Relaxed structures from a DFT study of Ga on Si's site at the C core of the basal 90° Shockley partial in SiC (P63mc)

They can include metastable forms and reference structures, such as a clean host or a free molecule. Learned potentials proposed many of the starting structures, and made any amorphous part.

The defect in the dipole's cell (C448GaSi447, net moment 1 μB), relaxed in r2SCAN:
896
Lattice="19.5527 -20.1928 -1.5565 17.7566 20.1928 1.5522 0 0 12.3107" pbc="T T T"
C 8.893 -5.506 -0.068
C 17.577 -17.965 -0.013
Si 19.367 -17.341 -0.008
C 19.453 -15.448 -0.009
Si 15.937 -14.796 -0.011
Si 21.24 -14.821 -0.009
C 15.969 -12.906 -0.011
C 21.282 -12.919 -0.012
Si 14.205 -12.277 -0.012
Si 19.51 -12.287 -0.011
Si 24.85 -12.304 -0.018
C 14.204 -10.404 -0.013
C 19.52 -10.395 -0.011
C 24.863 -10.394 -0.013
Si 12.429 -9.793 -0.015
Si 17.742 -9.766 -0.011
Si 23.082 -9.753 -0.012
Si 28.432 -9.758 -0.015
C 12.413 -7.92 -0.021
C 17.721 -7.874 -0.011
C 23.075 -7.842 -0.009
C 28.442 -7.829 -0.009
Si 8.884 -7.355 -0.037
Si 14.173 -7.289 -0.015
Si 19.49 -7.241 -0.01
Si 24.857 -7.196 -0.008
Si 30.234 -7.204 -0.017
C 14.135 -5.415 -0.012
C 19.437 -5.351 -0.009
C 24.829 -5.284 -0.003
C 30.261 -5.287 -0.021
Si 10.65 -4.893 -0.026
Si 5.412 -4.813 -0.024
Si 15.877 -4.752 -0.009
Si 21.202 -4.705 -0.009
Si 32.082 -4.689 -0.012
Si 26.619 -4.617 0.031
C 10.671 -3.065 -0.021
C 5.496 -2.923 -0.022
C 15.78 -2.861 -0.002
C 21.087 -2.81 -0.012
C 32.164 -2.783 -0.016
Si 13.995 -2.262 0
Si 3.793 -2.238 0.01
Si 19.267 -2.198 -0.006
Si 24.641 -2.115 0.012
Si 30.375 -2.107 -0.029
C 13.79 -0.374 0.023
C 19.056 -0.313 -0.004
C 36.011 -0.303 -0.005
C 26.564 -2.683 0.091
C 4.057 -0.344 0.074
Si 11.984 0.207 0.063
Si 5.922 0.252 0.112
Si 27.168 0.537 0.371
Ga 9.372 0.23 1.109
C 8.096 -3.014 1.347
Si 25.077 0.535 1.404
C 8.911 2.19 1.439
C 20.229 -17.979 1.534
Si 22.035 -17.359 1.539
C 22.116 -15.463 1.531
C 16.805 -15.433 1.527
Si 18.582 -14.808 1.528
Si 23.916 -14.845 1.525
C 13.325 -12.884 1.528
C 18.622 -12.912 1.527
C 23.951 -12.934 1.523
Si 16.855 -12.282 1.527
Si 22.176 -12.292 1.527
C 11.548 -10.412 1.525
C 16.86 -10.399 1.526
C 22.189 -10.392 1.527
C 27.538 -10.403 1.524
Si 9.772 -9.809 1.522
Si 15.084 -9.779 1.526
Si 20.407 -9.761 1.528
Si 25.759 -9.75 1.526
C 9.765 -7.945 1.509
C 15.064 -7.897 1.524
C 20.391 -7.861 1.529
C 25.761 -7.829 1.53
Si 11.531 -7.329 1.523
Si 16.825 -7.258 1.528
Si 22.167 -7.224 1.529
Si 27.549 -7.185 1.535
C 11.512 -5.469 1.526
C 6.264 -5.45 1.513
C 16.774 -5.374 1.53
C 22.119 -5.329 1.531
C 27.557 -5.266 1.547
Si 8.04 -4.871 1.45
Si 13.251 -4.799 1.527
Si 18.528 -4.727 1.531
Si 23.892 -4.674 1.533
Si 29.385 -4.655 1.533
C 2.892 -2.868 1.54
C 13.185 -2.918 1.539
C 18.415 -2.834 1.533
C 23.775 -2.78 1.535
C 29.455 -2.758 1.533
Si 6.393 -2.365 1.513
Si 11.418 -2.338 1.521
Si 16.612 -2.219 1.54
Si 21.938 -2.174 1.532
Si 33.118 -2.173 1.527
C 21.692 -0.292 1.53
C 33.36 -0.281 1.501
Si 19.892 0.328 1.539
Si 35.161 0.337 1.524
Si 29.925 0.394 1.524
C 14.376 2.173 1.549
C 19.722 2.22 1.541
Si 5.173 2.804 1.55
Si 10.726 2.756 1.523
Si 16.148 2.818 1.545
Si 21.466 2.865 1.539
Si 31.856 2.893 1.544
C 5.244 4.703 1.538
C 10.681 4.665 1.533
C 16.063 4.71 1.542
C 21.393 4.749 1.545
C 31.919 4.779 1.543
Si 7.051 5.32 1.512
Si 12.463 5.315 1.54
Si 17.834 5.354 1.542
Si 28.424 5.457 1.548
C 7.074 7.239 1.528
C 12.441 7.227 1.541
C 17.795 7.25 1.543
C 23.116 7.283 1.547
C 28.424 7.321 1.542
Si 10.652 7.857 1.538
Si 16.01 7.868 1.543
Si 21.34 7.887 1.544
Si 26.649 7.915 1.547
C 10.657 9.775 1.542
C 16.005 9.764 1.544
C 21.328 9.765 1.542
C 26.643 9.775 1.537
Si 14.228 10.402 1.544
Si 19.557 10.396 1.543
Si 24.867 10.382 1.539
C 14.251 12.309 1.547
C 19.572 12.287 1.544
C 24.866 12.25 1.533
Si 16.04 12.929 1.546
Si 21.348 12.899 1.541
C 16.097 14.824 1.549
C 21.392 14.782 1.542
Si 17.893 15.45 1.549
Si 27.661 -2.092 1.607
C 11.214 -0.489 1.591
C 1.346 -0.315 1.552
C 16.393 -0.334 1.557
Si 3.151 0.308 1.569
Si 14.569 0.279 1.581
C 3.348 2.198 1.554
C 30.082 2.288 1.558
C 24.909 2.387 1.551
Si 26.661 2.991 1.602
C 26.663 4.846 1.573
Si 23.144 5.404 1.551
C 18.006 17.347 1.555
Si 16.257 17.995 1.552
C 28.155 -0.239 1.737
C 6.779 -0.524 1.79
C 8.191 -0.547 2.572
Si 8.822 -2.362 2.904
Si 8.883 -7.341 3.043
C 8.88 -5.479 3.017
Si 10.622 -4.839 3.048
Si 24.682 -2.119 3.044
C 24.409 -0.237 3.001
C 30.819 -0.249 3.014
Si 22.553 0.36 3.049
Si 7.927 2.751 2.984
C 7.942 4.666 3.039
C 17.573 -17.964 3.066
Si 19.364 -17.34 3.071
C 19.45 -15.447 3.068
Si 15.948 -14.782 3.067
Si 21.238 -14.82 3.068
C 15.976 -12.898 3.067
C 21.28 -12.918 3.066
Si 14.207 -12.279 3.068
Si 19.509 -12.287 3.067
Si 24.851 -12.305 3.061
C 14.206 -10.407 3.066
C 19.519 -10.395 3.067
C 24.865 -10.394 3.065
Si 12.432 -9.797 3.063
Si 17.741 -9.767 3.067
Si 23.083 -9.753 3.066
Si 28.432 -9.757 3.065
C 12.419 -7.93 3.058
C 17.72 -7.875 3.067
C 23.076 -7.843 3.068
C 28.442 -7.828 3.074
Si 14.175 -7.289 3.063
Si 19.489 -7.242 3.068
Si 24.858 -7.197 3.068
Si 30.235 -7.204 3.076
C 14.137 -5.414 3.065
C 19.436 -5.352 3.07
C 24.832 -5.287 3.069
C 30.263 -5.288 3.084
Si 5.415 -4.814 3.062
Si 15.876 -4.749 3.07
Si 21.2 -4.707 3.07
Si 32.088 -4.696 3.074
Si 26.622 -4.619 3.075
C 5.506 -2.93 3.067
C 10.582 -2.948 3.055
C 15.775 -2.857 3.077
C 21.081 -2.815 3.07
C 32.183 -2.802 3.078
C 26.572 -2.687 3.078
Si 13.984 -2.253 3.083
Si 3.791 -2.244 3.077
Si 19.264 -2.199 3.073
Si 30.413 -2.111 3.07
C 13.705 -0.371 3.139
C 3.979 -0.345 3.108
C 19.046 -0.315 3.072
C 36.001 -0.302 3.075
Si 0.503 0.323 3.094
Si 17.246 0.31 3.084
Si 32.563 0.361 3.052
C 6.059 2.146 3.076
C 11.648 2.109 3.084
C 17.067 2.203 3.081
C 22.352 2.247 3.081
C 32.709 2.255 3.077
C 27.525 2.377 3.148
Si 13.443 2.775 3.087
Si 18.821 2.843 3.078
Si 24.068 2.93 3.101
Si 34.483 2.871 3.077
Si 29.275 2.998 3.093
C 13.371 4.677 3.08
C 18.738 4.73 3.08
C 24.028 4.801 3.1
C 29.298 4.85 3.082
Si 9.753 5.286 3.068
Si 15.152 5.332 3.082
Si 20.497 5.373 3.082
Si 25.78 5.444 3.107
Si 31.068 5.435 3.082
C 9.755 7.214 3.077
C 15.119 7.237 3.082
C 20.461 7.262 3.082
C 25.768 7.311 3.09
Si 7.975 7.869 3.072
Si 13.33 7.86 3.082
Si 18.681 7.878 3.081
Si 23.992 7.903 3.085
Si 29.309 7.917 3.081
C 13.33 9.768 3.083
C 18.671 9.765 3.081
C 23.982 9.77 3.079
Si 11.552 10.421 3.082
Si 16.897 10.399 3.082
Si 22.211 10.391 3.08
C 11.568 12.345 3.085
C 16.919 12.298 3.084
C 22.219 12.273 3.079
Si 18.7 12.918 3.083
Si 23.993 12.871 3.072
Si 13.367 12.952 3.084
C 18.755 14.809 3.086
C 13.412 14.852 3.085
Si 20.541 15.429 3.084
Si 15.223 15.467 3.087
C 15.329 17.366 3.088
Si 18.913 17.98 3.094
Si 11.812 0.204 3.176
Si 5.765 0.265 3.166
Si 27.875 0.564 3.443
Si 8.32 0.237 4.331
C 8.059 -3.006 4.496
Si 29.969 0.54 4.472
C 8.782 2.096 4.513
C 20.227 -17.978 4.609
Si 22.032 -17.356 4.614
C 22.115 -15.462 4.606
C 16.802 -15.435 4.606
Si 18.581 -14.809 4.608
Si 23.914 -14.844 4.601
C 13.321 -12.891 4.606
C 18.621 -12.913 4.606
C 23.95 -12.933 4.6
Si 16.855 -12.282 4.607
Si 22.176 -12.292 4.604
C 11.549 -10.412 4.602
C 16.859 -10.399 4.606
C 22.189 -10.392 4.605
C 27.538 -10.405 4.601
Si 9.772 -9.809 4.597
Si 15.084 -9.777 4.604
Si 20.408 -9.76 4.606
Si 25.759 -9.75 4.604
C 9.766 -7.946 4.582
C 15.064 -7.894 4.604
C 20.393 -7.859 4.606
C 25.76 -7.827 4.608
Si 11.53 -7.326 4.588
Si 16.824 -7.258 4.606
Si 22.169 -7.221 4.607
Si 27.544 -7.176 4.613
C 6.259 -5.46 4.595
C 11.51 -5.463 4.581
C 16.774 -5.373 4.608
C 22.126 -5.324 4.608
C 27.535 -5.242 4.625
Si 8.023 -4.868 4.554
Si 13.251 -4.802 4.601
Si 18.527 -4.727 4.609
Si 23.903 -4.667 4.606
Si 29.339 -4.603 4.609
C 2.895 -2.863 4.618
C 13.185 -2.922 4.611
C 18.413 -2.834 4.612
C 23.81 -2.765 4.599
C 29.337 -2.63 4.605
Si 11.418 -2.368 4.623
Si 6.379 -2.294 4.612
Si 16.613 -2.218 4.616
Si 21.95 -2.172 4.602
Si 33.129 -2.174 4.609
C 1.361 -0.316 4.64
C 16.407 -0.332 4.623
C 21.693 -0.293 4.579
C 33.361 -0.282 4.607
Si 14.596 0.284 4.638
Si 19.891 0.328 4.6
Si 35.159 0.337 4.617
Si 25.117 0.387 4.6
C 3.362 2.192 4.638
C 14.393 2.178 4.621
C 19.718 2.22 4.616
C 24.956 2.285 4.632
C 30.139 2.39 4.621
Si 10.677 2.683 4.6
Si 5.194 2.793 4.637
Si 16.157 2.823 4.619
Si 21.46 2.865 4.617
Si 31.89 2.936 4.618
C 10.65 4.62 4.611
C 5.25 4.696 4.621
C 16.068 4.713 4.619
C 21.391 4.751 4.621
C 26.661 4.833 4.649
C 31.939 4.808 4.619
Si 7.057 5.309 4.596
Si 12.448 5.295 4.617
Si 17.837 5.356 4.619
Si 23.138 5.416 4.627
Si 28.424 5.447 4.631
C 7.076 7.233 4.609
C 12.433 7.216 4.618
C 17.797 7.251 4.62
C 23.113 7.291 4.624
C 28.424 7.315 4.623
Si 10.65 7.857 4.616
Si 16.011 7.869 4.62
Si 21.337 7.891 4.621
Si 26.65 7.913 4.626
C 10.656 9.776 4.619
C 16.006 9.765 4.621
C 21.326 9.768 4.619
C 26.643 9.774 4.615
Si 14.229 10.405 4.621
Si 19.556 10.397 4.62
Si 24.868 10.385 4.616
C 14.251 12.312 4.623
C 19.572 12.288 4.621
C 24.867 12.255 4.61
Si 16.041 12.93 4.623
Si 21.348 12.9 4.619
C 16.097 14.825 4.625
C 21.393 14.783 4.62
Si 17.893 15.451 4.626
C 18.005 17.35 4.632
Si 16.254 17.995 4.629
Si 27.379 -2.063 4.673
C 6.576 -0.393 4.711
Si 3.178 0.302 4.67
Si 26.667 2.973 4.675
C 11.022 -0.538 4.831
C 26.893 -0.232 4.799
C 9.48 -0.552 5.515
Si 8.976 -2.385 5.971
C 17.577 -17.965 6.142
Si 19.367 -17.341 6.148
C 19.452 -15.449 6.146
Si 15.937 -14.796 6.145
Si 21.24 -14.821 6.146
C 15.969 -12.906 6.144
C 21.281 -12.919 6.144
Si 14.204 -12.277 6.143
Si 19.51 -12.287 6.144
Si 24.85 -12.305 6.138
C 14.204 -10.404 6.142
C 19.52 -10.395 6.144
C 24.864 -10.394 6.142
Si 12.429 -9.793 6.14
Si 17.742 -9.766 6.144
Si 23.082 -9.753 6.144
Si 28.432 -9.757 6.14
C 12.413 -7.92 6.135
C 17.721 -7.874 6.144
C 23.076 -7.843 6.146
C 28.442 -7.828 6.147
Si 8.884 -7.354 6.118
Si 14.172 -7.285 6.142
Si 19.49 -7.241 6.145
Si 24.857 -7.196 6.147
Si 30.235 -7.204 6.139
C 8.891 -5.505 6.09
C 14.132 -5.409 6.145
C 19.438 -5.351 6.147
C 30.261 -5.287 6.135
Si 10.646 -4.889 6.134
Si 5.409 -4.812 6.132
Si 15.876 -4.75 6.147
Si 21.202 -4.705 6.146
Si 32.082 -4.689 6.144
C 10.653 -3.058 6.143
C 5.489 -2.926 6.134
C 21.087 -2.81 6.144
C 32.164 -2.783 6.139
Si 19.268 -2.198 6.148
Si 30.375 -2.107 6.126
C 24.232 -0.261 6.103
C 36.012 -0.303 6.15
C 30.642 -0.216 6.079
Si 22.488 0.351 6.129
Si 32.496 0.371 6.125
C 11.684 2.12 6.141
Si 7.946 2.734 6.101
C 7.952 4.654 6.131
Si 9.756 5.285 6.147
Si 7.976 7.869 6.149
C 24.829 -5.284 6.152
Si 26.619 -4.616 6.186
C 15.776 -2.859 6.154
C 26.564 -2.683 6.247
Si 13.99 -2.256 6.156
Si 3.789 -2.237 6.166
Si 24.641 -2.115 6.167
C 13.784 -0.369 6.18
C 4.045 -0.343 6.231
C 19.057 -0.313 6.151
Si 11.989 0.226 6.22
Si 0.499 0.323 6.168
Si 17.243 0.31 6.164
C 6.091 2.147 6.191
C 17.065 2.203 6.161
C 22.343 2.246 6.151
C 32.697 2.256 6.155
C 27.513 2.354 6.227
Si 13.462 2.793 6.152
Si 18.822 2.84 6.158
Si 24.063 2.934 6.154
Si 29.266 2.946 6.175
Si 34.479 2.867 6.159
C 13.378 4.687 6.156
C 18.738 4.729 6.159
C 24.025 4.803 6.159
C 29.291 4.819 6.168
Si 15.156 5.337 6.156
Si 20.498 5.372 6.16
Si 25.78 5.442 6.18
Si 31.061 5.424 6.16
C 9.756 7.214 6.153
C 15.121 7.24 6.158
C 20.461 7.262 6.16
C 25.767 7.309 6.166
Si 13.332 7.859 6.156
Si 18.681 7.878 6.159
Si 23.992 7.903 6.162
Si 29.309 7.919 6.159
C 13.332 9.765 6.158
C 18.671 9.765 6.159
C 23.982 9.77 6.156
Si 11.554 10.416 6.159
Si 16.897 10.399 6.16
Si 22.21 10.39 6.158
C 11.574 12.334 6.163
C 16.919 12.298 6.162
C 22.217 12.271 6.157
Si 13.369 12.949 6.164
Si 18.7 12.919 6.161
Si 23.992 12.866 6.151
C 13.418 14.848 6.167
C 18.755 14.81 6.163
Si 20.542 15.431 6.162
Si 15.226 15.466 6.166
C 15.336 17.364 6.169
Si 18.915 17.981 6.173
Si 5.915 0.25 6.294
Si 27.168 0.537 6.526
Si 9.407 0.207 7.353
C 8.072 -3.026 7.515
Si 8.031 -4.876 7.61
Si 25.077 0.535 7.559
C 8.964 2.101 7.572
C 20.228 -17.979 7.69
Si 22.035 -17.359 7.694
C 22.115 -15.464 7.687
C 16.804 -15.433 7.683
Si 18.582 -14.808 7.683
Si 23.915 -14.847 7.68
C 13.324 -12.884 7.683
C 18.622 -12.912 7.683
C 23.95 -12.935 7.679
Si 16.855 -12.282 7.682
Si 22.176 -12.293 7.682
C 11.548 -10.413 7.68
C 16.859 -10.399 7.681
C 22.19 -10.392 7.683
C 27.539 -10.404 7.678
Si 9.772 -9.809 7.677
Si 15.084 -9.779 7.681
Si 20.407 -9.761 7.683
Si 25.759 -9.751 7.681
C 9.765 -7.945 7.664
C 15.064 -7.896 7.679
C 20.391 -7.861 7.684
C 25.762 -7.829 7.685
Si 11.531 -7.327 7.679
Si 16.825 -7.258 7.682
Si 22.167 -7.224 7.685
Si 27.549 -7.185 7.69
C 6.257 -5.456 7.669
C 11.511 -5.467 7.681
C 16.775 -5.373 7.685
C 22.119 -5.329 7.686
C 27.557 -5.266 7.702
Si 13.244 -4.79 7.682
Si 18.528 -4.726 7.685
Si 23.892 -4.674 7.689
Si 29.385 -4.655 7.688
C 2.889 -2.87 7.697
C 13.17 -2.899 7.694
C 18.415 -2.834 7.687
C 23.776 -2.78 7.691
C 29.455 -2.758 7.688
Si 6.371 -2.358 7.678
Si 11.398 -2.313 7.678
Si 16.614 -2.218 7.693
Si 21.939 -2.174 7.688
Si 33.118 -2.173 7.682
C 11.156 -0.423 7.742
C 1.342 -0.316 7.709
C 16.395 -0.332 7.71
C 21.692 -0.292 7.685
C 33.361 -0.281 7.656
Si 3.147 0.305 7.728
Si 14.575 0.283 7.733
Si 19.893 0.328 7.695
Si 35.161 0.336 7.68
Si 29.925 0.395 7.679
C 3.348 2.196 7.71
C 14.38 2.177 7.704
C 19.722 2.221 7.697
C 30.082 2.288 7.713
C 24.909 2.386 7.706
Si 5.176 2.802 7.706
Si 10.751 2.758 7.673
Si 16.151 2.821 7.7
Si 21.466 2.865 7.695
Si 31.856 2.893 7.699
C 5.244 4.702 7.695
C 10.685 4.662 7.688
C 16.065 4.712 7.697
C 21.393 4.75 7.7
C 26.663 4.846 7.728
C 31.919 4.779 7.698
Si 7.052 5.315 7.668
Si 12.466 5.316 7.695
Si 17.835 5.355 7.698
Si 23.144 5.404 7.706
Si 28.424 5.457 7.703
C 7.074 7.236 7.684
C 12.441 7.227 7.696
C 17.796 7.25 7.698
C 23.116 7.283 7.702
C 28.424 7.321 7.697
Si 10.652 7.856 7.694
Si 16.01 7.869 7.698
Si 21.34 7.887 7.699
Si 26.649 7.915 7.702
C 10.657 9.775 7.697
C 16.006 9.764 7.699
C 21.328 9.765 7.697
C 26.643 9.775 7.692
Si 14.228 10.402 7.699
Si 19.557 10.396 7.698
Si 24.867 10.383 7.694
C 14.251 12.309 7.702
C 19.572 12.287 7.699
C 24.866 12.251 7.689
Si 16.04 12.929 7.701
Si 21.347 12.899 7.696
C 16.097 14.824 7.704
C 21.39 14.781 7.697
Si 17.893 15.45 7.704
C 18.007 17.347 7.71
Si 16.258 17.994 7.707
Si 27.661 -2.092 7.763
Si 26.66 2.991 7.757
C 6.732 -0.52 7.909
C 28.155 -0.239 7.892
C 8.255 -0.52 8.603
Si 8.808 -2.351 9.06
Si 7.938 2.726 9.133
C 17.572 -17.964 9.222
Si 19.363 -17.34 9.226
C 19.45 -15.447 9.223
Si 15.948 -14.782 9.223
Si 21.238 -14.82 9.223
C 15.976 -12.898 9.222
C 21.28 -12.919 9.221
Si 14.207 -12.279 9.223
Si 19.509 -12.287 9.222
Si 24.852 -12.306 9.214
C 14.206 -10.407 9.221
C 19.519 -10.395 9.222
C 24.865 -10.394 9.22
Si 12.432 -9.798 9.218
Si 17.741 -9.767 9.222
Si 23.083 -9.753 9.222
Si 28.432 -9.757 9.22
C 12.419 -7.93 9.212
C 17.72 -7.875 9.222
C 23.076 -7.843 9.223
C 28.442 -7.828 9.23
Si 8.883 -7.343 9.198
Si 14.175 -7.288 9.216
Si 19.489 -7.242 9.223
Si 24.858 -7.197 9.224
Si 30.235 -7.204 9.231
C 8.88 -5.485 9.17
C 14.137 -5.412 9.215
C 19.436 -5.352 9.225
C 24.832 -5.287 9.224
C 30.263 -5.287 9.239
Si 5.41 -4.819 9.218
Si 10.619 -4.834 9.2
Si 15.877 -4.749 9.223
Si 21.2 -4.707 9.225
Si 32.088 -4.696 9.229
Si 26.622 -4.619 9.231
C 5.496 -2.94 9.226
C 10.575 -2.941 9.206
C 15.777 -2.856 9.229
C 21.081 -2.815 9.225
C 32.184 -2.802 9.234
C 26.572 -2.687 9.234
Si 13.988 -2.252 9.235
Si 3.785 -2.248 9.236
Si 19.264 -2.199 9.228
Si 24.682 -2.119 9.199
Si 30.413 -2.111 9.225
C 19.046 -0.315 9.227
C 36 -0.302 9.232
C 24.409 -0.236 9.156
C 30.819 -0.249 9.17
Si 17.247 0.31 9.239
Si 22.553 0.36 9.204
Si 32.563 0.36 9.207
C 6.064 2.132 9.228
C 11.66 2.116 9.242
C 17.067 2.203 9.237
C 22.352 2.247 9.236
C 32.709 2.255 9.232
Si 13.449 2.78 9.245
Si 18.821 2.843 9.234
Si 34.483 2.87 9.232
Si 29.275 2.998 9.248
C 7.949 4.649 9.184
C 13.374 4.68 9.236
C 18.738 4.73 9.236
C 29.298 4.85 9.238
Si 9.756 5.281 9.222
Si 15.153 5.334 9.238
Si 20.497 5.373 9.237
Si 31.068 5.435 9.237
C 9.755 7.211 9.231
C 15.12 7.238 9.237
C 20.461 7.262 9.237
C 25.768 7.311 9.245
Si 7.976 7.869 9.225
Si 13.331 7.86 9.237
Si 18.681 7.877 9.237
Si 23.992 7.903 9.24
Si 29.309 7.917 9.237
C 13.331 9.767 9.238
C 18.671 9.765 9.237
C 23.982 9.77 9.234
Si 11.552 10.42 9.237
Si 16.897 10.398 9.238
Si 22.21 10.39 9.235
C 11.568 12.345 9.24
C 16.918 12.297 9.239
C 22.217 12.271 9.234
Si 18.699 12.918 9.239
Si 23.991 12.868 9.227
Si 13.367 12.951 9.239
C 18.754 14.808 9.241
C 13.413 14.852 9.24
Si 20.539 15.427 9.239
Si 15.223 15.467 9.242
C 15.33 17.366 9.244
C 13.711 -0.369 9.286
C 3.972 -0.349 9.27
Si 5.766 0.24 9.305
Si 11.838 0.211 9.331
Si 0.501 0.322 9.251
C 27.525 2.377 9.303
Si 24.068 2.929 9.256
C 24.028 4.801 9.256
Si 25.78 5.444 9.262
Si 18.911 17.98 9.251
Si 27.875 0.564 9.598
Si 8.348 0.215 10.414
C 8.053 -3.022 10.64
Si 29.969 0.54 10.628
C 9.766 -7.947 10.737
Si 11.53 -7.327 10.741
C 6.256 -5.466 10.75
C 11.512 -5.464 10.731
Si 8.021 -4.876 10.705
C 21.693 -0.293 10.735
C 8.786 2.089 10.665
Si 7.057 5.307 10.742
C 20.228 -17.977 10.764
Si 22.032 -17.356 10.768
C 22.116 -15.461 10.761
C 16.802 -15.435 10.762
Si 18.581 -14.809 10.763
Si 23.915 -14.845 10.754
C 13.321 -12.891 10.762
C 18.622 -12.913 10.762
C 23.951 -12.934 10.754
Si 16.855 -12.282 10.762
Si 22.176 -12.292 10.759
C 11.549 -10.413 10.757
C 16.859 -10.399 10.761
C 22.189 -10.392 10.76
C 27.537 -10.405 10.756
Si 9.773 -9.81 10.752
Si 15.084 -9.777 10.759
Si 20.408 -9.76 10.761
Si 25.759 -9.75 10.759
C 15.064 -7.895 10.757
C 20.393 -7.859 10.762
C 25.76 -7.827 10.763
Si 16.824 -7.258 10.76
Si 22.169 -7.221 10.762
Si 27.544 -7.176 10.769
C 16.774 -5.374 10.762
C 22.126 -5.324 10.763
C 27.535 -5.242 10.781
Si 13.255 -4.807 10.755
Si 18.527 -4.727 10.764
Si 23.903 -4.667 10.762
Si 29.339 -4.603 10.764
C 2.893 -2.865 10.777
C 13.199 -2.931 10.761
C 18.414 -2.835 10.767
C 23.81 -2.765 10.754
C 29.337 -2.63 10.76
Si 11.438 -2.376 10.767
Si 6.382 -2.304 10.76
Si 16.614 -2.219 10.77
Si 21.95 -2.172 10.758
Si 33.128 -2.174 10.764
Si 27.379 -2.063 10.829
C 6.608 -0.407 10.85
C 1.359 -0.316 10.798
C 16.407 -0.333 10.777
C 33.36 -0.282 10.762
Si 3.177 0.301 10.823
Si 14.596 0.283 10.792
Si 19.891 0.328 10.756
Si 35.158 0.337 10.773
Si 25.117 0.387 10.755
C 3.362 2.191 10.792
C 14.391 2.177 10.78
C 19.717 2.22 10.771
C 24.956 2.285 10.788
C 30.139 2.39 10.777
Si 10.677 2.68 10.757
Si 5.195 2.785 10.784
Si 16.156 2.822 10.777
Si 21.459 2.865 10.772
Si 31.89 2.936 10.773
Si 26.667 2.972 10.831
C 10.65 4.619 10.767
C 5.251 4.691 10.773
C 16.068 4.712 10.775
C 21.39 4.751 10.776
C 26.661 4.833 10.804
C 31.939 4.808 10.774
Si 12.447 5.294 10.773
Si 17.836 5.355 10.775
Si 23.138 5.416 10.782
Si 28.424 5.446 10.786
C 7.075 7.231 10.759
C 12.433 7.215 10.774
C 17.797 7.251 10.776
C 23.112 7.29 10.779
C 28.424 7.314 10.778
Si 10.65 7.856 10.771
Si 16.011 7.869 10.775
Si 21.337 7.89 10.777
Si 26.65 7.913 10.781
C 10.656 9.775 10.774
C 16.006 9.765 10.776
C 21.326 9.767 10.774
C 26.643 9.773 10.77
Si 14.229 10.404 10.776
Si 19.556 10.396 10.776
Si 24.868 10.383 10.771
C 14.251 12.312 10.778
C 19.571 12.286 10.777
C 24.867 12.253 10.765
Si 16.04 12.93 10.778
Si 21.346 12.897 10.774
C 16.096 14.825 10.78
C 21.389 14.779 10.776
Si 17.892 15.451 10.781
C 18.005 17.35 10.788
Si 16.253 17.995 10.785
C 11.062 -0.55 10.95
C 26.893 -0.232 10.954
C 9.535 -0.608 11.509
Si 9.002 -2.382 12.086
C 30.642 -0.216 12.235
C 24.232 -0.261 12.259
Si 0.498 0.324 12.324
Si 17.241 0.309 12.32
Si 22.488 0.351 12.284
Si 32.496 0.371 12.28
C 6.088 2.143 12.345
C 11.669 2.108 12.305
C 17.064 2.202 12.317
C 22.343 2.246 12.307
C 32.697 2.256 12.311
Si 7.937 2.746 12.252
Si 13.451 2.786 12.311
Si 18.821 2.84 12.314
Si 24.063 2.934 12.31
Si 29.266 2.946 12.331
Si 34.479 2.868 12.314
C 7.945 4.666 12.277
C 13.375 4.683 12.312
C 18.737 4.728 12.315
C 24.025 4.803 12.314
C 29.292 4.819 12.324
Si 9.753 5.286 12.301
Si 15.154 5.334 12.312
Si 20.497 5.372 12.316
Si 25.78 5.442 12.336
Si 31.062 5.424 12.315
C 9.756 7.215 12.308
C 15.12 7.238 12.313
C 20.461 7.262 12.316
C 25.767 7.309 12.322
Si 7.975 7.868 12.302
Si 13.331 7.859 12.311
Si 18.68 7.877 12.315
Si 23.992 7.902 12.318
Si 29.309 7.918 12.314
C 13.332 9.765 12.313
C 18.671 9.765 12.315
C 23.982 9.769 12.312
Si 11.554 10.416 12.314
Si 16.897 10.398 12.316
Si 22.21 10.389 12.313
C 11.574 12.333 12.318
C 16.918 12.298 12.317
C 22.216 12.269 12.312
Si 13.369 12.949 12.319
Si 18.7 12.918 12.316
Si 23.99 12.863 12.306
C 13.418 14.848 12.323
C 18.754 14.809 12.319
Si 20.54 15.43 12.318
Si 15.226 15.466 12.321
C 15.336 17.364 12.325
Si 18.914 17.98 12.331
C 27.513 2.354 12.382
